Relaxed crystal structures

NaLuTe2 (R-3m), relaxed in HSE06:
{"group": "R-3m", "cell": {"a": 4.352, "c": 22.548}, "sites": [["Na", "3a", 0, 0, 0], ["Lu", "3b", 0, 0, 0.5], ["Te", "6c", 0, 0, 0.2428]]}

AgInTeS (I212121), relaxed in HSE06:
{"group": "I2_12_12_1", "cell": {"a": 6.119, "b": 6.334, "c": 12.044}, "sites": [["Ag", "4c", 0, 0.25, 0.0998], ["In", "4c", 0, 0.25, 0.6167], ["Te", "4a", 0.7634, 0, 0.25], ["S", "4b", 0.25, 0.9736, 0]]}

CuGa2AsTe2 (Cc), relaxed in HSE06:
{"group": "Cc", "cell": {"a": 7.286, "b": 12.585, "c": 7.214, "beta": 108.89}, "sites": [["Cu", "4a", 0, 0.0828, 0], ["Ga", "4a", -0.0214, 0.4312, -0.0229], ["Ga", "4a", -0.0288, 0.7374, 0.0093], ["As", "4a", 0.3464, 0.0787, 0.1175], ["Te", "4a", 0.361, 0.4176, 0.1226], ["Te", "4a", 0.3602, 0.7516, 0.1168]]}

CuGaTe2 (P-4m2), relaxed in HSE06:
{"group": "P-4m2", "cell": {"a": 4.259, "c": 6.086}, "sites": [["Cu", "1a", 0, 0, 0], ["Ga", "1c", 0.5, 0.5, 0.5], ["Te", "2g", 0, 0.5, 0.2397]]}

Ag2CdSiTeSe3 (Cm), relaxed in HSE06:
{"group": "Cm", "cell": {"a": 8.508, "b": 8.345, "c": 7.428, "beta": 124.11}, "sites": [["Ag", "4b", 0, 0.2348, 0], ["Cd", "2a", 0.491, 0, 0.484], ["Si", "2a", 0.9752, 0, 0.4794], ["Te", "2a", 0.3317, 0, 0.7317], ["Se", "2a", 0.8717, 0, 0.7046], ["Se", "4b", 0.3735, 0.2795, 0.2559]]}

Ag2CdSiTeSe3 (P1), relaxed in HSE06:
{"group": "P1", "cell": {"a": 6.127, "b": 6.187, "c": 7.17, "alpha": 65.34, "beta": 65.21, "gamma": 89.96}, "sites": [["Ag", "1a", 0, 0, 0], ["Ag", "1a", 0.7277, 0.262, 0.5183], ["Cd", "1a", 0.2558, 0.7425, 0.5099], ["Si", "1a", 0.5174, 0.5215, -0.0057], ["Te", "1a", 0.1541, 0.1695, 0.2402], ["Se", "1a", 0.6186, 0.6223, 0.2254], ["Se", "1a", 0.4013, 0.8411, 0.7733], ["Se", "1a", 0.8393, 0.4036, 0.7756]]}

AgInTeS (Cc), relaxed in HSE06:
{"group": "Cc", "cell": {"a": 8.79, "b": 8.813, "c": 7.544, "beta": 127.06}, "sites": [["Ag", "4a", 0, 0.9001, 0], ["In", "4a", 0.5341, 0.8618, 0.0001], ["S", "4a", 0.8904, 0.8647, 0.2489], ["Te", "4a", 0.8978, 0.3721, 0.2519]]}
